Relaxed point defects in BTe3W (P-3m1)

Each is one defect in a periodic cell, named by the atoms that it adds and removes. Nearby atoms may have rearranged, and its site needn't be the most stable one. Unless it was free, the lattice is the bulk crystal's, which may come from another functional.

One W vacancy (B18Te54W17, charge +2), loosely relaxed in r2SCAN+rVV10:
89
Lattice="10.6628 0 0 5.3314 9.2342 0 0 0 21.726" pbc="T T T"
B 0.01 0.016 0.841
B 3.559 0.011 0.831
B 7.123 0.011 0.835
B 1.782 3.084 0.839
B 5.342 3.087 0.845
B 8.902 3.083 0.839
B 3.565 6.165 0.843
B 7.118 6.164 0.84
B 10.672 6.159 0.831
Te 10.672 8.217 1.831
Te 3.559 2.058 1.857
Te 7.123 2.059 1.858
Te 10.673 2.062 1.87
Te 5.34 5.139 1.866
Te 8.898 5.135 1.857
Te 12.445 5.137 1.856
Te 7.117 8.221 1.857
Te 14.227 8.221 1.858
Te 5.351 0.969 5.367
Te 8.95 7.219 5.358
Te 12.397 7.228 5.362
Te 7.12 4.101 5.544
Te 5.334 7.187 5.536
Te 3.506 4.078 5.568
Te 1.773 0.999 5.738
Te 10.64 4.129 5.73
Te 8.924 1.044 5.768
W 3.795 1.947 7.307
W 6.885 2.012 7.31
W 5.331 5.13 7.307
W 8.784 5.387 7.312
W 12.47 5.392 7.305
W 7.267 7.986 7.314
W 14.078 8.021 7.307
W 10.658 8.205 7.31
Te 1.777 0.994 8.875
Te 8.918 1.039 8.852
Te 10.64 4.126 8.885
Te 3.5 4.08 9.044
Te 7.122 4.1 9.076
Te 5.327 7.178 9.09
Te 5.348 0.968 9.253
Te 8.949 7.221 9.267
Te 12.397 7.224 9.255
Te 3.545 2.052 12.631
Te 7.11 2.052 12.633
Te 10.661 2.052 12.623
Te 5.325 5.126 12.627
Te 8.884 5.121 12.633
Te 12.436 5.122 12.63
Te 7.1 8.212 12.632
Te 14.217 8.211 12.632
Te 10.663 8.209 12.654
W 1.775 1.032 14.416
W 5.331 1.037 14.415
W 8.891 1.031 14.416
W 3.558 4.108 14.416
W 7.106 4.106 14.415
W 10.665 4.103 14.416
W 5.33 7.182 14.415
W 8.886 7.185 14.415
W 12.447 7.179 14.415
Te 3.55 2.052 16.201
Te 7.106 2.052 16.202
Te 10.661 2.052 16.203
Te 5.328 5.128 16.202
Te 8.881 5.128 16.2
Te 12.438 5.127 16.202
Te 7.105 8.206 16.2
Te 10.666 8.21 16.2
Te 14.215 8.206 16.202
Te 1.764 1.02 19.865
Te 5.322 1.022 19.865
Te 8.877 1.02 19.865
Te 3.546 4.099 19.872
Te 7.098 4.097 19.87
Te 10.652 4.096 19.864
Te 5.321 7.176 19.87
Te 8.875 7.175 19.864
Te 12.432 7.175 19.864
B 5.321 3.07 20.892
B 8.876 3.07 20.887
B 12.429 3.072 20.885
B 7.098 6.15 20.889
B 10.654 6.149 20.878
B 14.206 6.151 20.891
B 8.875 9.229 20.878
B 12.432 9.23 20.881
B 15.982 9.228 20.888

One W vacancy (B18Te54W17, charge -2, atomic moments summing to 1.7 μB), loosely relaxed in r2SCAN+rVV10:
89
Lattice="10.6628 0 0 5.3314 9.2342 0 0 0 21.726" pbc="T T T"
B 0.011 0.012 0.875
B 3.559 0.008 0.876
B 7.118 0.008 0.872
B 1.784 3.085 0.882
B 5.341 3.083 0.877
B 8.899 3.086 0.874
B 3.562 6.165 0.878
B 7.114 6.161 0.868
B 10.67 6.158 0.876
Te 3.563 2.059 1.914
Te 7.125 2.059 1.906
Te 10.673 2.061 1.915
Te 5.339 5.136 1.907
Te 8.892 5.138 1.909
Te 12.449 5.138 1.916
Te 7.116 8.213 1.907
Te 10.672 8.215 1.895
Te 14.229 8.222 1.905
Te 5.365 0.983 5.404
Te 12.42 7.22 5.432
Te 5.33 7.147 5.522
Te 8.929 7.211 5.475
Te 1.765 0.946 5.588
Te 3.461 4.062 5.629
Te 7.117 4.103 5.554
Te 10.602 4.138 5.585
Te 9.007 1.082 5.764
W 3.676 1.873 7.304
W 6.946 2.028 7.314
W 5.337 5.129 7.312
W 8.851 5.274 7.322
W 12.337 5.321 7.321
W 7.169 8.08 7.307
W 14.159 8.059 7.312
W 10.702 8.253 7.311
Te 9.004 1.082 8.863
Te 1.747 0.954 9.02
Te 3.464 4.052 8.996
Te 7.109 4.102 9.077
Te 10.599 4.167 9.085
Te 5.334 7.149 9.099
Te 5.348 0.986 9.212
Te 8.92 7.225 9.151
Te 12.42 7.236 9.193
Te 3.547 2.053 12.558
Te 7.11 2.052 12.564
Te 10.659 2.054 12.57
Te 5.325 5.128 12.569
Te 8.881 5.132 12.561
Te 12.438 5.129 12.558
Te 7.106 8.209 12.564
Te 10.66 8.208 12.597
Te 14.217 8.212 12.563
W 1.786 1.028 14.36
W 5.33 1.047 14.363
W 8.882 1.028 14.362
W 3.546 4.104 14.364
W 7.115 4.107 14.361
W 10.662 4.121 14.359
W 5.332 7.193 14.36
W 8.873 7.177 14.368
W 12.454 7.178 14.364
Te 10.662 2.056 16.139
Te 5.33 5.132 16.14
Te 10.663 8.21 16.141
Te 3.553 2.054 16.155
Te 7.109 2.054 16.152
Te 8.884 5.13 16.156
Te 12.438 5.131 16.155
Te 7.106 8.211 16.154
Te 14.218 8.211 16.154
Te 1.774 1.025 19.895
Te 5.326 1.022 19.894
Te 8.884 1.023 19.892
Te 3.552 4.102 19.902
Te 7.106 4.098 19.89
Te 10.662 4.099 19.893
Te 5.326 7.181 19.89
Te 8.882 7.178 19.896
Te 12.435 7.177 19.895
B 5.332 3.074 20.929
B 8.885 3.076 20.927
B 12.438 3.076 20.934
B 10.66 6.15 20.928
B 7.103 6.152 20.922
B 14.215 6.157 20.93
B 5.33 9.233 20.927
B 8.881 9.232 20.928
B 12.439 9.232 20.924

One W vacancy (B18Te54W17, charge +1, atomic moments summing to 0.8 μB), loosely relaxed in r2SCAN+rVV10:
89
Lattice="10.6628 0 0 5.3314 9.2342 0 0 0 21.726" pbc="T T T"
B 3.555 0.009 0.829
B 7.117 0.008 0.831
B 10.668 0.014 0.839
B 5.338 3.085 0.846
B 8.898 3.08 0.839
B 12.44 3.082 0.84
B 3.56 6.162 0.845
B 7.113 6.162 0.842
B 10.668 6.157 0.828
Te 10.667 8.214 1.835
Te 3.557 2.058 1.861
Te 7.122 2.057 1.86
Te 10.671 2.06 1.874
Te 5.339 5.137 1.869
Te 8.896 5.135 1.859
Te 12.442 5.136 1.861
Te 7.114 8.22 1.859
Te 14.224 8.222 1.86
Te 5.349 0.961 5.36
Te 8.95 7.222 5.364
Te 12.392 7.237 5.367
Te 7.119 4.098 5.54
Te 5.336 7.182 5.533
Te 3.502 4.072 5.601
Te 1.784 0.99 5.745
Te 10.637 4.132 5.733
Te 8.935 1.049 5.786
W 3.805 1.921 7.314
W 6.872 2.014 7.316
W 5.35 5.138 7.312
W 8.776 5.382 7.312
W 12.445 5.405 7.316
W 7.264 7.978 7.31
W 14.084 8.017 7.316
W 10.663 8.214 7.317
Te 8.934 1.048 8.841
Te 1.784 0.993 8.877
Te 10.638 4.13 8.895
Te 3.5 4.069 9.026
Te 7.119 4.102 9.089
Te 5.342 7.182 9.092
Te 5.349 0.969 9.271
Te 8.947 7.22 9.262
Te 12.389 7.234 9.26
Te 10.657 2.05 12.62
Te 3.546 2.05 12.622
Te 7.114 2.053 12.628
Te 5.326 5.127 12.621
Te 8.882 5.125 12.628
Te 12.433 5.123 12.623
Te 7.102 8.209 12.627
Te 14.219 8.213 12.628
Te 10.662 8.208 12.654
W 1.776 1.031 14.41
W 5.333 1.038 14.412
W 8.891 1.032 14.413
W 3.554 4.106 14.405
W 7.107 4.109 14.409
W 10.664 4.104 14.411
W 5.333 7.182 14.408
W 8.88 7.181 14.414
W 12.449 7.18 14.412
Te 3.551 2.055 16.194
Te 7.108 2.055 16.196
Te 10.663 2.053 16.199
Te 5.328 5.129 16.194
Te 8.882 5.128 16.199
Te 12.44 5.127 16.196
Te 7.104 8.208 16.198
Te 10.664 8.209 16.193
Te 14.219 8.207 16.195
Te 1.765 1.023 19.86
Te 5.322 1.023 19.863
Te 8.878 1.021 19.861
Te 3.546 4.099 19.872
Te 7.1 4.098 19.871
Te 10.654 4.095 19.859
Te 5.322 7.177 19.871
Te 8.875 7.176 19.861
Te 12.433 7.175 19.863
B 5.325 3.073 20.895
B 8.881 3.072 20.889
B 12.431 3.073 20.889
B 10.655 6.148 20.878
B 7.102 6.152 20.892
B 14.21 6.153 20.894
B 8.874 9.232 20.879
B 12.434 9.231 20.88
B 15.987 9.233 20.889

One W vacancy (B18Te54W17, charge -1, atomic moments summing to 2.3 μB), loosely relaxed in r2SCAN+rVV10:
89
Lattice="10.6628 0 0 5.3314 9.2342 0 0 0 21.726" pbc="T T T"
B 0.006 0.007 0.858
B 3.556 0.005 0.855
B 7.116 0.004 0.855
B 1.779 3.08 0.861
B 5.336 3.08 0.863
B 8.895 3.081 0.858
B 3.559 6.159 0.863
B 7.112 6.159 0.858
B 10.668 6.155 0.855
Te 3.557 2.055 1.89
Te 7.12 2.055 1.887
Te 10.668 2.056 1.894
Te 5.336 5.133 1.891
Te 8.891 5.133 1.887
Te 12.444 5.132 1.89
Te 7.113 8.213 1.887
Te 10.667 8.211 1.869
Te 14.225 8.217 1.886
Te 5.341 0.987 5.387
Te 12.407 7.227 5.413
Te 7.115 4.111 5.541
Te 5.341 7.166 5.522
Te 8.936 7.224 5.473
Te 3.494 4.067 5.62
Te 10.628 4.117 5.64
Te 1.756 1 5.66
Te 8.941 1.054 5.792
W 3.721 1.9 7.316
W 6.885 2.045 7.316
W 5.354 5.145 7.316
W 8.84 5.289 7.317
W 12.383 5.341 7.316
W 14.134 8.015 7.316
W 7.188 8.082 7.318
W 10.708 8.255 7.317
Te 8.938 1.052 8.843
Te 1.757 1.001 8.977
Te 3.493 4.067 9.012
Te 10.632 4.115 8.996
Te 7.116 4.111 9.091
Te 5.339 7.165 9.111
Te 5.34 0.987 9.241
Te 8.936 7.223 9.163
Te 12.406 7.225 9.218
Te 3.552 2.055 12.587
Te 7.116 2.054 12.589
Te 10.662 2.054 12.582
Te 5.329 5.13 12.587
Te 8.885 5.131 12.586
Te 12.441 5.129 12.587
Te 7.107 8.211 12.588
Te 10.663 8.21 12.609
Te 14.221 8.215 12.587
W 1.781 1.032 14.38
W 5.336 1.041 14.38
W 8.893 1.033 14.382
W 3.556 4.108 14.382
W 7.113 4.11 14.379
W 10.667 4.111 14.379
W 5.336 7.188 14.379
W 8.884 7.185 14.384
W 12.452 7.183 14.381
Te 3.556 2.054 16.17
Te 7.112 2.055 16.168
Te 10.665 2.055 16.169
Te 5.333 5.132 16.166
Te 8.887 5.131 16.17
Te 12.442 5.132 16.17
Te 7.109 8.21 16.171
Te 10.667 8.212 16.162
Te 14.221 8.212 16.17
Te 1.77 1.021 19.879
Te 5.325 1.02 19.881
Te 8.881 1.02 19.879
Te 3.549 4.097 19.886
Te 7.103 4.096 19.883
Te 10.658 4.096 19.878
Te 5.325 7.176 19.882
Te 8.879 7.175 19.881
Te 12.435 7.174 19.881
B 5.328 3.071 20.915
B 8.883 3.072 20.91
B 12.434 3.072 20.913
B 7.103 6.15 20.91
B 10.658 6.147 20.907
B 14.213 6.151 20.914
B 8.878 9.23 20.907
B 12.437 9.229 20.906
B 15.99 9.23 20.91

One W vacancy (B18Te54W17, charge -3, atomic moments summing to 2.4 μB), relaxed in r2SCAN+rVV10:
89
Lattice="10.6628 0 0 5.3314 9.2342 0 0 0 21.726" pbc="T T T"
B 0.016 0.013 0.907
B 3.563 0.012 0.907
B 7.122 0.01 0.904
B 1.789 3.088 0.91
B 5.344 3.086 0.898
B 8.903 3.09 0.906
B 3.566 6.167 0.898
B 7.12 6.165 0.894
B 10.675 6.161 0.907
Te 3.569 2.064 1.945
Te 7.125 2.064 1.936
Te 10.678 2.064 1.948
Te 5.344 5.14 1.927
Te 8.896 5.143 1.944
Te 12.455 5.141 1.946
Te 7.122 8.215 1.943
Te 10.676 8.218 1.928
Te 14.233 8.221 1.936
Te 5.351 0.979 5.393
Te 12.411 7.219 5.409
Te 7.125 4.099 5.538
Te 5.33 7.175 5.524
Te 8.927 7.206 5.474
Te 1.764 0.986 5.567
Te 3.463 4.054 5.624
Te 10.626 4.124 5.557
Te 8.92 1.041 5.651
W 3.674 1.868 7.297
W 6.956 2.011 7.292
W 5.335 5.125 7.294
W 8.862 5.242 7.307
W 12.341 5.316 7.301
W 7.174 8.121 7.298
W 14.129 8.088 7.29
W 10.706 8.243 7.299
Te 8.936 1.049 8.921
Te 1.765 0.984 9.038
Te 3.469 4.055 8.977
Te 7.117 4.092 9.058
Te 10.623 4.143 9.074
Te 5.326 7.176 9.066
Te 8.923 7.214 9.13
Te 5.352 0.982 9.2
Te 12.415 7.226 9.184
Te 3.547 2.053 12.524
Te 7.113 2.052 12.531
Te 8.882 5.131 12.52
Te 12.436 5.127 12.522
Te 7.106 8.209 12.524
Te 14.216 8.215 12.531
Te 10.661 2.053 12.568
Te 5.327 5.129 12.563
Te 10.659 8.207 12.571
W 1.806 1.013 14.34
W 8.866 1.018 14.346
W 5.33 1.067 14.34
W 3.53 4.093 14.345
W 7.135 4.095 14.344
W 10.662 4.144 14.338
W 5.333 7.215 14.343
W 8.855 7.166 14.342
W 12.47 7.164 14.34
Te 3.548 2.051 16.139
Te 7.105 2.051 16.137
Te 10.662 2.054 16.105
Te 5.326 5.129 16.103
Te 8.882 5.129 16.141
Te 12.434 5.127 16.139
Te 7.105 8.207 16.139
Te 10.657 8.207 16.095
Te 14.212 8.208 16.138
Te 1.775 1.026 19.924
Te 5.329 1.023 19.921
Te 8.886 1.025 19.923
Te 3.552 4.102 19.921
Te 7.109 4.101 19.913
Te 10.663 4.102 19.923
Te 5.329 7.183 19.913
Te 8.885 7.181 19.923
Te 12.437 7.18 19.921
B 7.106 6.154 20.948
B 3.552 0 20.959
B 7.11 -0.001 20.955
B 1.778 3.078 20.963
B 5.333 3.076 20.951
B 8.886 3.079 20.959
B 3.555 6.157 20.952
B 10.662 6.152 20.959
B 5.332 9.233 20.96

One B vacancy (B17Te54W18, charge +1), loosely relaxed in r2SCAN+rVV10:
89
Lattice="10.6628 0 0 5.3314 9.2342 0 0 0 21.726" pbc="T T T"
B 1.787 3.033 0.712
B 8.923 3.042 0.711
B 3.537 0.007 0.796
B 7.191 0.005 0.846
B 5.341 3.096 0.837
B 10.68 6.139 0.826
B 7.197 6.123 0.93
B 14.2 6.149 0.941
Te 10.65 1.634 1.267
Te 3.525 2.038 1.825
Te 7.123 2.046 1.836
Te 8.963 4.987 1.861
Te 12.366 5.013 1.869
Te 5.337 5.113 1.92
Te 10.619 8.18 1.86
Te 7.271 8.067 2.028
Te 14.08 8.124 2.031
Te 1.779 1.013 5.495
Te 5.34 1.01 5.498
Te 8.897 1.019 5.495
Te 3.562 4.089 5.504
Te 7.119 4.091 5.504
Te 10.67 4.075 5.508
Te 5.337 7.171 5.503
Te 8.91 7.151 5.523
Te 12.443 7.161 5.509
W 3.557 2.03 7.281
W 7.113 2.033 7.283
W 10.669 2.029 7.295
W 5.338 5.114 7.284
W 8.892 5.1 7.297
W 12.442 5.106 7.289
W 7.114 8.189 7.282
W 10.674 8.192 7.294
W 14.215 8.194 7.281
Te 1.789 1.007 9.077
Te 5.339 1.017 9.076
Te 8.89 1.01 9.077
Te 3.565 4.087 9.074
Te 7.113 4.086 9.08
Te 10.674 4.084 9.087
Te 5.337 7.173 9.069
Te 8.895 7.166 9.08
Te 12.452 7.166 9.081
Te 3.551 2.056 12.665
Te 7.103 2.057 12.665
Te 10.659 2.055 12.664
Te 5.329 5.135 12.661
Te 8.881 5.134 12.662
Te 12.437 5.135 12.662
Te 7.107 8.214 12.66
Te 10.66 8.214 12.665
Te 14.212 8.214 12.66
W 8.884 1.033 14.45
W 3.557 4.116 14.449
W 7.108 4.117 14.449
W 10.663 4.116 14.448
W 5.332 7.196 14.443
W 8.886 7.193 14.45
W 12.443 7.193 14.449
W 1.78 1.035 14.451
W 5.332 1.036 14.451
Te 3.555 2.061 16.229
Te 7.106 2.06 16.227
Te 10.658 2.058 16.224
Te 5.329 5.148 16.226
Te 8.883 5.136 16.225
Te 12.439 5.136 16.227
Te 7.105 8.21 16.231
Te 10.664 8.212 16.231
Te 14.219 8.21 16.231
Te 1.784 1.102 19.757
Te 8.818 1.092 19.789
Te 3.588 4.216 19.846
Te 7.023 4.208 19.828
Te 10.637 4.152 19.781
Te 5.312 1.053 19.868
Te 8.855 7.194 19.864
Te 12.436 7.201 19.881
Te 5.326 7.403 20.196
B 8.8 3.142 20.766
B 12.452 3.142 20.767
B 3.504 0.016 20.854
B 7.075 0.005 20.896
B 5.299 3.11 20.884
B 10.639 6.164 20.874
B 10.637 0.4 20.964
B 7.108 6.191 20.988
B 14.188 6.215 20.989

One Te vacancy (B18Te53W18, charge -2), loosely relaxed in r2SCAN+rVV10:
89
Lattice="10.6628 0 0 5.3314 9.2342 0 0 0 21.726" pbc="T T T"
B 0.007 0.006 0.821
B 3.558 0.008 0.812
B 7.117 0.006 0.81
B 1.784 3.084 0.822
B 5.337 3.083 0.82
B 8.892 3.084 0.826
B 3.561 6.162 0.818
B 7.116 6.164 0.821
B 10.671 6.159 0.81
Te 3.563 2.057 1.85
Te 7.115 2.055 1.849
Te 5.34 5.137 1.849
Te 12.447 5.139 1.848
Te 10.67 8.214 1.837
Te 14.224 8.215 1.847
Te 10.672 2.058 1.852
Te 8.895 5.139 1.85
Te 7.118 8.217 1.851
Te 1.775 1.02 5.535
Te 5.332 1.019 5.539
Te 8.88 1.022 5.539
Te 3.552 4.098 5.54
Te 7.107 4.101 5.534
Te 10.666 4.097 5.539
Te 5.332 7.175 5.539
Te 8.893 7.177 5.538
Te 12.442 7.175 5.533
W 3.55 2.042 7.324
W 10.66 2.042 7.326
W 7.1 2.056 7.324
W 5.332 5.117 7.327
W 8.88 5.119 7.321
W 12.438 5.131 7.327
W 7.109 8.199 7.322
W 10.673 8.195 7.327
W 14.207 8.193 7.323
Te 1.782 1.016 9.113
Te 5.333 1.021 9.124
Te 8.877 1.019 9.113
Te 3.549 4.098 9.125
Te 7.11 4.101 9.127
Te 10.662 4.104 9.113
Te 5.33 7.179 9.117
Te 8.893 7.175 9.119
Te 12.447 7.176 9.139
Te 10.724 2.031 12.393
Te 5.286 5.124 12.606
Te 7.158 8.168 12.613
Te 3.556 2.009 12.663
Te 7.137 2.041 12.66
Te 8.893 5.136 12.671
Te 12.365 5.093 12.717
Te 10.714 8.198 12.672
Te 14.253 8.298 12.754
W 1.644 0.991 14.299
W 5.362 1.012 14.442
W 9.09 1.377 14.414
W 10.5 3.838 14.392
W 3.555 4.09 14.431
W 7.055 4.121 14.416
W 5.428 7.139 14.42
W 12.452 7.186 14.45
W 8.918 7.213 14.451
Te 14.339 8.374 16.137
Te 3.434 2.009 16.151
Te 7.183 2.103 16.228
Te 12.333 5.001 16.167
Te 5.291 5.127 16.231
Te 8.875 5.057 16.221
Te 10.719 8.209 16.243
Te 7.08 8.282 16.217
Te 1.764 1.027 19.837
Te 5.326 1.025 19.836
Te 8.887 1.027 19.84
Te 3.548 4.099 19.838
Te 7.104 4.101 19.846
Te 10.655 4.09 19.839
Te 5.327 7.179 19.838
Te 8.88 7.178 19.836
Te 12.439 7.176 19.831
B 5.326 3.076 20.873
B 8.881 3.074 20.88
B 12.436 3.075 20.875
B 10.66 6.149 20.861
B 3.552 6.152 20.87
B 7.104 6.155 20.873
B 8.879 9.233 20.863
B 12.438 9.231 20.861
B 15.99 9.23 20.873

One Te vacancy (B18Te53W18, charge -1, atomic moments summing to 0.9 μB), loosely relaxed in r2SCAN+rVV10:
89
Lattice="10.6628 0 0 5.3314 9.2342 0 0 0 21.726" pbc="T T T"
B 0.007 0.006 0.822
B 3.559 0.008 0.814
B 7.117 0.007 0.814
B 1.784 3.085 0.823
B 5.338 3.085 0.822
B 8.892 3.085 0.825
B 3.561 6.163 0.821
B 7.115 6.163 0.823
B 10.67 6.16 0.813
Te 3.562 2.058 1.849
Te 7.116 2.057 1.849
Te 5.339 5.138 1.85
Te 8.895 5.139 1.85
Te 12.447 5.139 1.848
Te 7.117 8.217 1.849
Te 10.67 8.215 1.839
Te 14.223 8.216 1.848
Te 10.671 2.059 1.851
Te 1.777 1.017 5.535
Te 5.332 1.016 5.537
Te 8.885 1.018 5.536
Te 3.554 4.096 5.536
Te 7.106 4.098 5.535
Te 10.663 4.096 5.536
Te 5.33 7.173 5.536
Te 8.889 7.175 5.535
Te 12.439 7.174 5.535
W 3.552 2.042 7.324
W 7.103 2.045 7.323
W 10.659 2.04 7.325
W 5.327 5.119 7.327
W 8.879 5.119 7.322
W 12.438 5.123 7.324
W 7.105 8.195 7.323
W 10.664 8.196 7.327
W 14.211 8.194 7.324
Te 1.782 1.015 9.108
Te 5.333 1.02 9.115
Te 8.88 1.016 9.109
Te 3.551 4.096 9.117
Te 7.108 4.099 9.117
Te 10.663 4.102 9.105
Te 5.33 7.176 9.117
Te 8.888 7.174 9.113
Te 12.443 7.174 9.124
Te 10.714 2.027 12.404
Te 5.31 5.129 12.613
Te 7.143 8.184 12.629
Te 3.557 2.032 12.655
Te 7.147 2.039 12.674
Te 8.907 5.132 12.67
Te 12.377 5.106 12.706
Te 10.694 8.209 12.661
Te 14.224 8.276 12.718
W 1.653 1.041 14.332
W 5.348 1.007 14.442
W 9.095 1.27 14.398
W 10.548 3.848 14.375
W 3.553 4.109 14.433
W 7.085 4.127 14.419
W 5.367 7.164 14.42
W 12.425 7.2 14.449
W 8.928 7.208 14.454
Te 3.454 2.031 16.172
Te 7.202 2.087 16.207
Te 8.905 5.043 16.212
Te 12.343 5.016 16.174
Te 5.315 5.137 16.223
Te 7.067 8.274 16.201
Te 14.298 8.343 16.166
Te 10.703 8.221 16.254
Te 1.766 1.027 19.841
Te 5.326 1.026 19.841
Te 8.887 1.027 19.843
Te 3.549 4.1 19.843
Te 7.104 4.102 19.848
Te 10.657 4.091 19.843
Te 5.327 7.179 19.844
Te 8.879 7.177 19.841
Te 12.439 7.177 19.838
B 5.327 3.077 20.875
B 8.882 3.075 20.878
B 12.437 3.075 20.876
B 3.552 6.153 20.872
B 7.104 6.154 20.875
B 10.66 6.15 20.864
B 8.879 9.233 20.865
B 12.438 9.232 20.865
B 15.99 9.232 20.875

One interstitial W atom (B18Te54W19, charge +2), relaxed in r2SCAN+rVV10:
91
Lattice="10.6628 0 0 5.3314 9.2342 0 0 0 21.726" pbc="T T T"
B 0.004 0.005 0.835
B 3.556 0.008 0.835
B 7.114 0.007 0.833
B 1.783 3.08 0.834
B 5.336 3.084 0.841
B 8.89 3.08 0.833
B 3.56 6.163 0.832
B 7.11 6.163 0.833
B 10.667 6.161 0.83
Te 8.889 5.135 1.844
Te 12.447 5.135 1.845
Te 10.668 8.217 1.846
Te 3.561 2.059 1.862
Te 7.115 2.057 1.858
Te 10.669 2.058 1.855
Te 5.336 5.139 1.857
Te 7.114 8.215 1.855
Te 14.223 8.215 1.853
Te 10.657 4.236 5.39
Te 8.987 7.113 5.382
Te 12.356 7.13 5.354
Te 7.13 4.122 5.501
Te 5.341 0.996 5.581
Te 1.819 1.055 5.562
Te 8.838 1.068 5.552
Te 3.538 4.13 5.556
Te 5.34 7.122 5.55
W 3.588 2.088 7.337
W 7.08 2.123 7.338
W 10.656 2.481 7.337
W 5.364 5.064 7.337
W 8.898 5.144 7.337
W 12.375 5.199 7.335
W 7.477 7.986 7.338
W 13.824 7.98 7.336
W 10.684 8.084 7.336
W 15.977 9.222 7.335
Te 5.34 0.995 9.095
Te 1.818 1.055 9.112
Te 8.839 1.068 9.123
Te 3.536 4.131 9.117
Te 5.34 7.121 9.122
Te 7.128 4.122 9.178
Te 10.658 4.239 9.283
Te 8.989 7.113 9.291
Te 12.353 7.127 9.318
Te 3.556 2.052 12.621
Te 7.105 2.051 12.625
Te 10.663 2.05 12.626
Te 5.331 5.128 12.626
Te 8.883 5.128 12.639
Te 12.443 5.128 12.638
Te 7.109 8.208 12.628
Te 10.663 8.21 12.636
Te 14.218 8.208 12.63
W 1.783 1.031 14.408
W 5.334 1.035 14.411
W 8.89 1.033 14.409
W 3.562 4.104 14.411
W 7.109 4.105 14.411
W 10.668 4.104 14.413
W 5.338 7.185 14.41
W 8.889 7.189 14.413
W 12.447 7.188 14.414
Te 10.663 2.048 16.201
Te 3.553 2.05 16.202
Te 7.108 2.051 16.202
Te 5.331 5.13 16.202
Te 8.884 5.128 16.201
Te 12.442 5.128 16.201
Te 7.107 8.21 16.201
Te 10.663 8.21 16.202
Te 14.22 8.21 16.2
Te 1.768 1.019 19.862
Te 5.322 1.022 19.867
Te 8.877 1.019 19.862
Te 3.546 4.097 19.867
Te 7.099 4.097 19.867
Te 10.654 4.096 19.864
Te 5.322 7.177 19.861
Te 8.875 7.178 19.864
Te 12.431 7.177 19.863
B 5.324 3.074 20.891
B 8.878 3.071 20.884
B 12.433 3.071 20.885
B 7.099 6.153 20.884
B 10.655 6.151 20.881
B 14.211 6.152 20.883
B 8.877 9.231 20.885
B 12.433 9.23 20.884
B 15.987 9.23 20.885

One interstitial W atom (B18Te54W19, charge -2), loosely relaxed in r2SCAN+rVV10:
91
Lattice="10.6628 0 0 5.3314 9.2342 0 0 0 21.726" pbc="T T T"
W 1.814 1.126 0.373
B 3.658 0.141 0.571
B 10.588 0.027 0.823
B 7.073 0.057 0.768
B 5.362 3.126 0.818
B 2.029 3.292 0.802
B 10.664 6.215 0.847
B 14.18 6.155 0.827
B 8.949 3.102 0.913
B 7.122 6.264 0.904
Te 7.126 2.099 1.827
Te 5.346 5.174 1.83
Te 14.153 8.222 1.779
Te 10.58 8.331 1.766
Te 8.896 5.191 1.879
Te 12.403 5.204 1.948
Te 10.539 2.009 2.149
Te 3.678 2.25 2.051
Te 6.99 8.194 2.138
Te 1.76 1.006 5.527
Te 8.844 0.994 5.543
Te 7.083 4.08 5.53
Te 8.866 7.165 5.536
Te 12.411 7.169 5.523
Te 5.31 1 5.55
Te 3.528 4.094 5.55
Te 10.638 4.085 5.557
Te 5.295 7.153 5.561
W 3.515 2.022 7.332
W 7.084 2.035 7.337
W 10.635 1.996 7.324
W 5.317 5.085 7.339
W 8.84 5.11 7.329
W 12.42 5.134 7.333
W 7.09 8.198 7.326
W 10.651 8.167 7.335
W 14.16 8.182 7.339
Te 1.749 0.998 9.124
Te 5.304 0.995 9.116
Te 8.857 0.998 9.124
Te 3.524 4.078 9.12
Te 7.089 4.078 9.135
Te 10.636 4.073 9.101
Te 5.306 7.154 9.108
Te 8.859 7.158 9.119
Te 12.412 7.159 9.144
Te 3.555 2.004 12.627
Te 7.111 2.004 12.596
Te 10.672 2 12.624
Te 5.333 5.076 12.619
Te 8.89 5.081 12.623
Te 12.447 5.082 12.597
Te 7.102 8.155 12.577
Te 10.659 8.155 12.631
Te 14.224 8.156 12.618
W 1.784 0.936 14.401
W 5.356 0.995 14.398
W 8.878 0.988 14.393
W 7.111 4.043 14.397
W 3.545 4.082 14.406
W 10.696 4.07 14.4
W 5.364 7.14 14.394
W 12.461 7.113 14.398
W 8.839 7.151 14.396
Te 3.56 2.005 16.174
Te 7.118 2.007 16.196
Te 10.662 2.002 16.168
Te 5.343 5.082 16.189
Te 8.892 5.081 16.178
Te 12.446 5.085 16.208
Te 7.104 8.143 16.207
Te 10.663 8.154 16.168
Te 14.229 8.16 16.18
Te 1.736 0.887 19.394
Te 5.383 1.123 19.718
Te 3.624 4.125 19.778
Te 8.915 7.192 19.83
Te 8.898 1.098 19.851
Te 10.752 4.106 19.918
Te 7.19 4.172 19.941
Te 5.331 7.197 19.9
Te 12.446 7.2 19.85
B 3.578 0.108 20.635
B 7.097 0.048 20.821
B 10.664 0.034 20.831
B 5.374 3.121 20.862
B 1.939 3.221 20.927
B 3.546 6.14 20.878
B 10.674 6.185 20.898
B 8.97 3.108 20.96
B 7.137 6.247 20.951
